Relaxed structures from a DFT study of N2 adsorbed on Ir(111) precovered with 3.9 NH per nm²

They can include metastable forms and reference structures, such as a clean host or a free molecule. Learned potentials proposed many of the starting structures, and made any amorphous part.

A slab (H4Ir96N6), relaxed in rev-vdW-DF2 with the first 64 atoms held:
106
Lattice="10.9144 0 0 -5.4572 9.4522 0 0 0 27.5" pbc="T T F"
Ir 1.364 0.788 6
Ir 4.093 0.788 6
Ir 6.822 0.788 6
Ir 9.55 0.788 6
Ir 0 3.151 6
Ir 2.729 3.151 6
Ir 5.457 3.151 6
Ir 8.186 3.151 6
Ir -1.364 5.514 6
Ir 1.364 5.514 6
Ir 4.093 5.514 6
Ir 6.822 5.514 6
Ir -2.729 7.877 6
Ir 0 7.877 6
Ir 2.729 7.877 6
Ir 5.457 7.877 6
Ir 0 0 8.228
Ir 2.729 0 8.228
Ir 5.457 0 8.228
Ir 8.186 0 8.228
Ir -1.364 2.363 8.228
Ir 1.364 2.363 8.228
Ir 4.093 2.363 8.228
Ir 6.822 2.363 8.228
Ir -2.729 4.726 8.228
Ir 0 4.726 8.228
Ir 2.729 4.726 8.228
Ir 5.457 4.726 8.228
Ir -4.093 7.089 8.228
Ir -1.364 7.089 8.228
Ir 1.364 7.089 8.228
Ir 4.093 7.089 8.228
Ir 0 1.575 10.456
Ir 2.729 1.575 10.456
Ir 5.457 1.575 10.456
Ir 8.186 1.575 10.456
Ir -1.364 3.938 10.456
Ir 1.364 3.938 10.456
Ir 4.093 3.938 10.456
Ir 6.822 3.938 10.456
Ir -2.729 6.301 10.456
Ir 0 6.301 10.456
Ir 2.729 6.301 10.456
Ir 5.457 6.301 10.456
Ir -4.093 8.665 10.456
Ir -1.364 8.665 10.456
Ir 1.364 8.665 10.456
Ir 4.093 8.665 10.456
Ir 1.364 0.788 12.684
Ir 4.093 0.788 12.684
Ir 6.822 0.788 12.684
Ir 9.55 0.788 12.684
Ir 0 3.151 12.684
Ir 2.729 3.151 12.684
Ir 5.457 3.151 12.684
Ir 8.186 3.151 12.684
Ir -1.364 5.514 12.684
Ir 1.364 5.514 12.684
Ir 4.093 5.514 12.684
Ir 6.822 5.514 12.684
Ir -2.729 7.877 12.684
Ir 0 7.877 12.684
Ir 2.729 7.877 12.684
Ir 5.457 7.877 12.684
Ir 5.464 0.007 14.897
Ir 8.189 0.002 14.853
Ir -1.366 2.364 14.922
Ir 1.37 2.369 14.896
Ir 4.103 2.364 14.855
Ir 6.823 2.367 14.932
Ir 0 4.723 14.853
Ir 2.726 4.719 14.895
Ir 5.468 4.72 14.935
Ir 8.183 4.723 14.932
Ir -1.367 7.079 14.897
Ir 1.367 7.087 14.924
Ir 4.098 7.095 14.896
Ir 6.825 7.08 14.856
Ir -2.725 9.45 14.925
Ir 5.455 9.444 14.896
Ir 0.044 1.55 17.067
Ir 5.436 1.561 17.119
Ir 8.208 1.589 17.14
Ir -1.365 3.912 17.141
Ir 1.36 3.945 17.14
Ir -2.728 6.327 17.12
Ir 2.767 6.279 17.068
Ir -1.317 8.637 17.07
Ir 4.085 8.665 17.14
Ir 2.684 1.554 17.168
Ir 4.066 3.984 17.152
Ir -0.003 6.347 17.171
Ir 5.404 6.301 17.153
Ir 1.323 8.645 17.171
Ir -4.097 8.714 17.168
Ir 6.849 3.922 17.277
N 8.17 0 18.384
N 4.081 2.373 18.367
N -0.008 4.74 18.384
N 6.806 7.094 18.367
N 6.819 3.929 19.176
H 4.085 2.369 19.392
H 0.006 4.738 19.408
H 6.811 7.094 19.392
H 2.722 9.442 19.408
N 6.796 3.932 20.301

A slab (H4Ir96N6), relaxed in rev-vdW-DF2 with the first 64 atoms held:
106
Lattice="10.9144 0 0 -5.4572 9.4522 0 0 0 27.5" pbc="T T F"
Ir 1.364 0.788 6
Ir 4.093 0.788 6
Ir 6.822 0.788 6
Ir 9.55 0.788 6
Ir 0 3.151 6
Ir 2.729 3.151 6
Ir 5.457 3.151 6
Ir 8.186 3.151 6
Ir -1.364 5.514 6
Ir 1.364 5.514 6
Ir 4.093 5.514 6
Ir 6.822 5.514 6
Ir -2.729 7.877 6
Ir 0 7.877 6
Ir 2.729 7.877 6
Ir 5.457 7.877 6
Ir 0 0 8.228
Ir 2.729 0 8.228
Ir 5.457 0 8.228
Ir 8.186 0 8.228
Ir -1.364 2.363 8.228
Ir 1.364 2.363 8.228
Ir 4.093 2.363 8.228
Ir 6.822 2.363 8.228
Ir -2.729 4.726 8.228
Ir 0 4.726 8.228
Ir 2.729 4.726 8.228
Ir 5.457 4.726 8.228
Ir -4.093 7.089 8.228
Ir -1.364 7.089 8.228
Ir 1.364 7.089 8.228
Ir 4.093 7.089 8.228
Ir 0 1.575 10.456
Ir 2.729 1.575 10.456
Ir 5.457 1.575 10.456
Ir 8.186 1.575 10.456
Ir -1.364 3.938 10.456
Ir 1.364 3.938 10.456
Ir 4.093 3.938 10.456
Ir 6.822 3.938 10.456
Ir -2.729 6.301 10.456
Ir 0 6.301 10.456
Ir 2.729 6.301 10.456
Ir 5.457 6.301 10.456
Ir -4.093 8.665 10.456
Ir -1.364 8.665 10.456
Ir 1.364 8.665 10.456
Ir 4.093 8.665 10.456
Ir 1.364 0.788 12.684
Ir 4.093 0.788 12.684
Ir 6.822 0.788 12.684
Ir 9.55 0.788 12.684
Ir 0 3.151 12.684
Ir 2.729 3.151 12.684
Ir 5.457 3.151 12.684
Ir 8.186 3.151 12.684
Ir -1.364 5.514 12.684
Ir 1.364 5.514 12.684
Ir 4.093 5.514 12.684
Ir 6.822 5.514 12.684
Ir -2.729 7.877 12.684
Ir 0 7.877 12.684
Ir 2.729 7.877 12.684
Ir 5.457 7.877 12.684
Ir -1.36 2.362 14.895
Ir 1.371 2.367 14.898
Ir 4.092 2.364 14.89
Ir 6.819 2.355 14.897
Ir -2.723 4.736 14.9
Ir -0.003 4.723 14.904
Ir 2.732 4.725 14.886
Ir 5.479 4.733 14.912
Ir -4.088 7.089 14.864
Ir -1.357 7.091 14.911
Ir 1.364 7.094 14.912
Ir 4.088 7.083 14.911
Ir -2.727 9.443 14.905
Ir 0.006 9.443 14.9
Ir 2.719 9.45 14.923
Ir 5.457 9.442 14.896
Ir 0.069 1.558 17.071
Ir 5.436 1.581 17.137
Ir 8.225 1.554 17.135
Ir 4.144 3.95 17.075
Ir -2.69 6.317 17.145
Ir -0.031 6.284 17.146
Ir -1.331 8.635 17.141
Ir 4.09 8.675 17.055
Ir 2.705 1.591 17.174
Ir -1.364 3.922 17.156
Ir 1.378 3.889 17.157
Ir 6.803 3.89 17.151
Ir 2.773 6.279 17.156
Ir 5.424 6.266 17.157
Ir -4.126 8.678 17.152
Ir 1.41 8.676 17.262
N 4.085 0.774 18.399
N 8.188 3.125 18.411
N 1.371 5.497 18.385
N 6.816 7.073 18.372
N 1.38 8.662 19.17
H 4.095 0.786 19.424
H 8.2 3.124 19.435
H 1.369 5.492 19.41
H 6.812 7.076 19.396
N 1.365 8.661 20.294

A slab (H4Ir96N6), relaxed in rev-vdW-DF2 with the first 64 atoms held:
106
Lattice="10.9144 0 0 -5.4572 9.4522 0 0 0 27.5" pbc="T T F"
Ir 1.364 0.788 6
Ir 4.093 0.788 6
Ir 6.822 0.788 6
Ir 9.55 0.788 6
Ir 0 3.151 6
Ir 2.729 3.151 6
Ir 5.457 3.151 6
Ir 8.186 3.151 6
Ir -1.364 5.514 6
Ir 1.364 5.514 6
Ir 4.093 5.514 6
Ir 6.822 5.514 6
Ir -2.729 7.877 6
Ir 0 7.877 6
Ir 2.729 7.877 6
Ir 5.457 7.877 6
Ir 0 0 8.228
Ir 2.729 0 8.228
Ir 5.457 0 8.228
Ir 8.186 0 8.228
Ir -1.364 2.363 8.228
Ir 1.364 2.363 8.228
Ir 4.093 2.363 8.228
Ir 6.822 2.363 8.228
Ir -2.729 4.726 8.228
Ir 0 4.726 8.228
Ir 2.729 4.726 8.228
Ir 5.457 4.726 8.228
Ir -4.093 7.089 8.228
Ir -1.364 7.089 8.228
Ir 1.364 7.089 8.228
Ir 4.093 7.089 8.228
Ir 0 1.575 10.456
Ir 2.729 1.575 10.456
Ir 5.457 1.575 10.456
Ir 8.186 1.575 10.456
Ir -1.364 3.938 10.456
Ir 1.364 3.938 10.456
Ir 4.093 3.938 10.456
Ir 6.822 3.938 10.456
Ir -2.729 6.301 10.456
Ir 0 6.301 10.456
Ir 2.729 6.301 10.456
Ir 5.457 6.301 10.456
Ir -4.093 8.665 10.456
Ir -1.364 8.665 10.456
Ir 1.364 8.665 10.456
Ir 4.093 8.665 10.456
Ir 1.364 0.788 12.684
Ir 4.093 0.788 12.684
Ir 6.822 0.788 12.684
Ir 9.55 0.788 12.684
Ir 0 3.151 12.684
Ir 2.729 3.151 12.684
Ir 5.457 3.151 12.684
Ir 8.186 3.151 12.684
Ir -1.364 5.514 12.684
Ir 1.364 5.514 12.684
Ir 4.093 5.514 12.684
Ir 6.822 5.514 12.684
Ir -2.729 7.877 12.684
Ir 0 7.877 12.684
Ir 2.729 7.877 12.684
Ir 5.457 7.877 12.684
Ir 0.001 0.001 14.865
Ir 2.731 0 14.91
Ir -1.355 2.36 14.91
Ir 1.377 2.362 14.924
Ir 4.093 2.361 14.85
Ir 6.825 2.357 14.899
Ir 0.001 4.716 14.885
Ir 2.732 4.718 14.905
Ir 5.463 4.722 14.901
Ir 8.186 4.724 14.863
Ir -4.089 7.089 14.912
Ir -1.351 7.077 14.894
Ir 1.366 7.09 14.898
Ir 4.094 7.085 14.903
Ir 2.73 9.443 14.922
Ir 0.011 9.451 14.937
Ir 2.755 1.575 17.133
Ir 5.489 1.596 17.137
Ir 8.176 1.575 17.053
Ir 6.835 3.947 17.135
Ir 0.007 6.323 17.142
Ir 5.423 6.278 17.057
Ir -1.379 8.605 17.069
Ir 4.096 8.634 17.133
Ir 0.017 1.626 17.154
Ir -1.352 3.901 17.18
Ir 1.337 3.934 17.153
Ir 4.132 3.957 17.161
Ir -2.714 6.345 17.168
Ir 2.773 6.309 17.156
Ir -4.041 8.647 17.168
Ir 1.362 8.706 17.28
N 0.008 0.009 18.36
N 4.112 2.363 18.396
N -2.72 4.744 18.387
N 1.378 5.53 18.396
N 1.38 8.666 19.187
H 0.011 0.007 19.384
H 4.11 2.361 19.42
H -2.735 4.746 19.412
H 1.377 5.53 19.42
N 1.389 8.644 20.309

A slab (H4Ir96N6), relaxed in rev-vdW-DF2 with the first 64 atoms held:
106
Lattice="10.9144 0 0 -5.4572 9.4522 0 0 0 27.5" pbc="T T F"
Ir 1.364 0.788 6
Ir 4.093 0.788 6
Ir 6.822 0.788 6
Ir 9.55 0.788 6
Ir 0 3.151 6
Ir 2.729 3.151 6
Ir 5.457 3.151 6
Ir 8.186 3.151 6
Ir -1.364 5.514 6
Ir 1.364 5.514 6
Ir 4.093 5.514 6
Ir 6.822 5.514 6
Ir -2.729 7.877 6
Ir 0 7.877 6
Ir 2.729 7.877 6
Ir 5.457 7.877 6
Ir 0 0 8.228
Ir 2.729 0 8.228
Ir 5.457 0 8.228
Ir 8.186 0 8.228
Ir -1.364 2.363 8.228
Ir 1.364 2.363 8.228
Ir 4.093 2.363 8.228
Ir 6.822 2.363 8.228
Ir -2.729 4.726 8.228
Ir 0 4.726 8.228
Ir 2.729 4.726 8.228
Ir 5.457 4.726 8.228
Ir -4.093 7.089 8.228
Ir -1.364 7.089 8.228
Ir 1.364 7.089 8.228
Ir 4.093 7.089 8.228
Ir 0 1.575 10.456
Ir 2.729 1.575 10.456
Ir 5.457 1.575 10.456
Ir 8.186 1.575 10.456
Ir -1.364 3.938 10.456
Ir 1.364 3.938 10.456
Ir 4.093 3.938 10.456
Ir 6.822 3.938 10.456
Ir -2.729 6.301 10.456
Ir 0 6.301 10.456
Ir 2.729 6.301 10.456
Ir 5.457 6.301 10.456
Ir -4.093 8.665 10.456
Ir -1.364 8.665 10.456
Ir 1.364 8.665 10.456
Ir 4.093 8.665 10.456
Ir 1.364 0.788 12.684
Ir 4.093 0.788 12.684
Ir 6.822 0.788 12.684
Ir 9.55 0.788 12.684
Ir 0 3.151 12.684
Ir 2.729 3.151 12.684
Ir 5.457 3.151 12.684
Ir 8.186 3.151 12.684
Ir -1.364 5.514 12.684
Ir 1.364 5.514 12.684
Ir 4.093 5.514 12.684
Ir 6.822 5.514 12.684
Ir -2.729 7.877 12.684
Ir 0 7.877 12.684
Ir 2.729 7.877 12.684
Ir 5.457 7.877 12.684
Ir 0.001 0.007 14.902
Ir 1.373 2.358 14.898
Ir 4.103 2.364 14.895
Ir 6.821 2.366 14.924
Ir 9.546 2.368 14.895
Ir 0.003 4.733 14.899
Ir 2.722 4.724 14.902
Ir 5.47 4.725 14.921
Ir 8.185 4.716 14.922
Ir -1.355 7.101 14.904
Ir 1.365 7.088 14.862
Ir 4.09 7.08 14.891
Ir 6.826 7.079 14.898
Ir -2.731 9.446 14.905
Ir 0.012 9.446 14.894
Ir 2.738 9.439 14.907
Ir 8.162 1.524 17.07
Ir 0.007 1.582 17.147
Ir 5.479 1.563 17.144
Ir 4.078 3.987 17.069
Ir -2.668 6.291 17.069
Ir 5.452 6.291 17.148
Ir -4.096 8.657 17.141
Ir 2.746 1.56 17.151
Ir 1.413 3.9 17.152
Ir 6.831 3.928 17.233
Ir -1.346 3.956 17.151
Ir -0.025 6.326 17.152
Ir 2.724 6.253 17.154
Ir -1.394 8.646 17.153
Ir 1.417 8.67 17.156
Ir 4.116 8.704 17.154
N 4.111 0.777 18.41
N 0.015 3.152 18.411
N 1.372 7.083 18.393
N 5.462 7.87 18.411
N 6.827 3.926 19.155
H 4.097 0.781 19.434
H 0.018 3.143 19.434
H 1.374 7.081 19.418
H 5.472 7.879 19.435
N 6.825 3.926 20.276

A slab (H4Ir96N6), relaxed in rev-vdW-DF2 with the first 64 atoms held:
106
Lattice="10.9144 0 0 -5.4572 9.4522 0 0 0 27.5" pbc="T T F"
Ir 1.364 0.788 6
Ir 4.093 0.788 6
Ir 6.822 0.788 6
Ir 9.55 0.788 6
Ir 0 3.151 6
Ir 2.729 3.151 6
Ir 5.457 3.151 6
Ir 8.186 3.151 6
Ir -1.364 5.514 6
Ir 1.364 5.514 6
Ir 4.093 5.514 6
Ir 6.822 5.514 6
Ir -2.729 7.877 6
Ir 0 7.877 6
Ir 2.729 7.877 6
Ir 5.457 7.877 6
Ir 0 0 8.228
Ir 2.729 0 8.228
Ir 5.457 0 8.228
Ir 8.186 0 8.228
Ir -1.364 2.363 8.228
Ir 1.364 2.363 8.228
Ir 4.093 2.363 8.228
Ir 6.822 2.363 8.228
Ir -2.729 4.726 8.228
Ir 0 4.726 8.228
Ir 2.729 4.726 8.228
Ir 5.457 4.726 8.228
Ir -4.093 7.089 8.228
Ir -1.364 7.089 8.228
Ir 1.364 7.089 8.228
Ir 4.093 7.089 8.228
Ir 0 1.575 10.456
Ir 2.729 1.575 10.456
Ir 5.457 1.575 10.456
Ir 8.186 1.575 10.456
Ir -1.364 3.938 10.456
Ir 1.364 3.938 10.456
Ir 4.093 3.938 10.456
Ir 6.822 3.938 10.456
Ir -2.729 6.301 10.456
Ir 0 6.301 10.456
Ir 2.729 6.301 10.456
Ir 5.457 6.301 10.456
Ir -4.093 8.665 10.456
Ir -1.364 8.665 10.456
Ir 1.364 8.665 10.456
Ir 4.093 8.665 10.456
Ir 1.364 0.788 12.684
Ir 4.093 0.788 12.684
Ir 6.822 0.788 12.684
Ir 9.55 0.788 12.684
Ir 0 3.151 12.684
Ir 2.729 3.151 12.684
Ir 5.457 3.151 12.684
Ir 8.186 3.151 12.684
Ir -1.364 5.514 12.684
Ir 1.364 5.514 12.684
Ir 4.093 5.514 12.684
Ir 6.822 5.514 12.684
Ir -2.729 7.877 12.684
Ir 0 7.877 12.684
Ir 2.729 7.877 12.684
Ir 5.457 7.877 12.684
Ir 2.734 0.001 14.895
Ir 8.191 0.001 14.896
Ir -1.362 2.358 14.896
Ir 1.363 2.364 14.879
Ir 4.095 2.358 14.896
Ir 6.82 2.364 14.879
Ir -2.722 4.722 14.904
Ir 0.006 4.727 14.896
Ir 2.735 4.723 14.904
Ir 5.463 4.726 14.895
Ir -4.091 7.084 14.895
Ir -1.365 7.09 14.879
Ir 1.366 7.084 14.896
Ir 4.091 7.09 14.879
Ir -5.451 9.449 14.903
Ir 0.007 9.448 14.904
Ir -4.081 8.658 17.049
Ir -1.353 3.932 17.051
Ir 4.105 3.932 17.051
Ir 1.376 8.658 17.051
Ir -0.034 1.542 17.165
Ir 2.782 1.545 17.179
Ir 5.423 1.542 17.165
Ir 8.239 1.545 17.179
Ir 1.376 3.985 17.164
Ir 6.833 3.985 17.166
Ir -2.762 6.269 17.162
Ir 0.053 6.271 17.18
Ir 2.695 6.269 17.166
Ir 5.51 6.271 17.176
Ir -1.353 8.711 17.165
Ir 4.105 8.711 17.165
N 1.37 2.361 18.356
N 6.827 2.36 18.355
N -1.36 7.086 18.355
N 4.099 7.086 18.355
H 1.366 2.366 19.38
H 6.823 2.36 19.379
H -1.372 7.093 19.379
H 4.106 7.094 19.379
N 6.276 7.48 20.845
N -3.538 7.483 20.855

A slab (H4Ir96N4), relaxed in rev-vdW-DF2 with the first 64 atoms held:
104
Lattice="10.9144 0 0 -5.4572 9.4522 0 0 0 27.5" pbc="T T F"
Ir 1.364 0.788 6
Ir 4.093 0.788 6
Ir 6.822 0.788 6
Ir 9.55 0.788 6
Ir 0 3.151 6
Ir 2.729 3.151 6
Ir 5.457 3.151 6
Ir 8.186 3.151 6
Ir -1.364 5.514 6
Ir 1.364 5.514 6
Ir 4.093 5.514 6
Ir 6.822 5.514 6
Ir -2.729 7.877 6
Ir 0 7.877 6
Ir 2.729 7.877 6
Ir 5.457 7.877 6
Ir 0 0 8.228
Ir 2.729 0 8.228
Ir 5.457 0 8.228
Ir 8.186 0 8.228
Ir -1.364 2.363 8.228
Ir 1.364 2.363 8.228
Ir 4.093 2.363 8.228
Ir 6.822 2.363 8.228
Ir -2.729 4.726 8.228
Ir 0 4.726 8.228
Ir 2.729 4.726 8.228
Ir 5.457 4.726 8.228
Ir -4.093 7.089 8.228
Ir -1.364 7.089 8.228
Ir 1.364 7.089 8.228
Ir 4.093 7.089 8.228
Ir 0 1.575 10.456
Ir 2.729 1.575 10.456
Ir 5.457 1.575 10.456
Ir 8.186 1.575 10.456
Ir -1.364 3.938 10.456
Ir 1.364 3.938 10.456
Ir 4.093 3.938 10.456
Ir 6.822 3.938 10.456
Ir -2.729 6.301 10.456
Ir 0 6.301 10.456
Ir 2.729 6.301 10.456
Ir 5.457 6.301 10.456
Ir -4.093 8.665 10.456
Ir -1.364 8.665 10.456
Ir 1.364 8.665 10.456
Ir 4.093 8.665 10.456
Ir 1.364 0.788 12.684
Ir 4.093 0.788 12.684
Ir 6.822 0.788 12.684
Ir 9.55 0.788 12.684
Ir 0 3.151 12.684
Ir 2.729 3.151 12.684
Ir 5.457 3.151 12.684
Ir 8.186 3.151 12.684
Ir -1.364 5.514 12.684
Ir 1.364 5.514 12.684
Ir 4.093 5.514 12.684
Ir 6.822 5.514 12.684
Ir -2.729 7.877 12.684
Ir 0 7.877 12.684
Ir 2.729 7.877 12.684
Ir 5.457 7.877 12.684
Ir 8.192 0.006 14.897
Ir -1.359 2.365 14.899
Ir 1.37 2.366 14.903
Ir 4.091 2.362 14.895
Ir 6.818 2.361 14.897
Ir -2.722 4.735 14.904
Ir -0.002 4.721 14.91
Ir 2.731 4.722 14.892
Ir 5.477 4.731 14.916
Ir -4.086 7.088 14.868
Ir -1.363 7.087 14.913
Ir 1.363 7.08 14.898
Ir 4.097 7.077 14.911
Ir -5.45 9.442 14.899
Ir -2.729 9.444 14.908
Ir -0.002 9.444 14.89
Ir 0.066 1.555 17.075
Ir 4.139 3.949 17.08
Ir -2.685 6.318 17.149
Ir 1.413 8.687 17.081
Ir 4.062 8.675 17.06
Ir 8.203 1.526 17.163
Ir 2.708 1.589 17.177
Ir 5.452 1.561 17.153
Ir -1.366 3.918 17.15
Ir 1.378 3.891 17.159
Ir 6.799 3.889 17.153
Ir -0.02 6.301 17.16
Ir 2.762 6.309 17.168
Ir 5.422 6.267 17.155
Ir -1.302 8.628 17.16
Ir -4.128 8.679 17.152
N 4.085 0.77 18.403
N 8.186 3.116 18.406
N 1.373 5.499 18.389
N 6.815 7.075 18.37
H 4.099 0.782 19.427
H 8.196 3.111 19.43
H 1.374 5.502 19.413
H 6.809 7.077 19.395
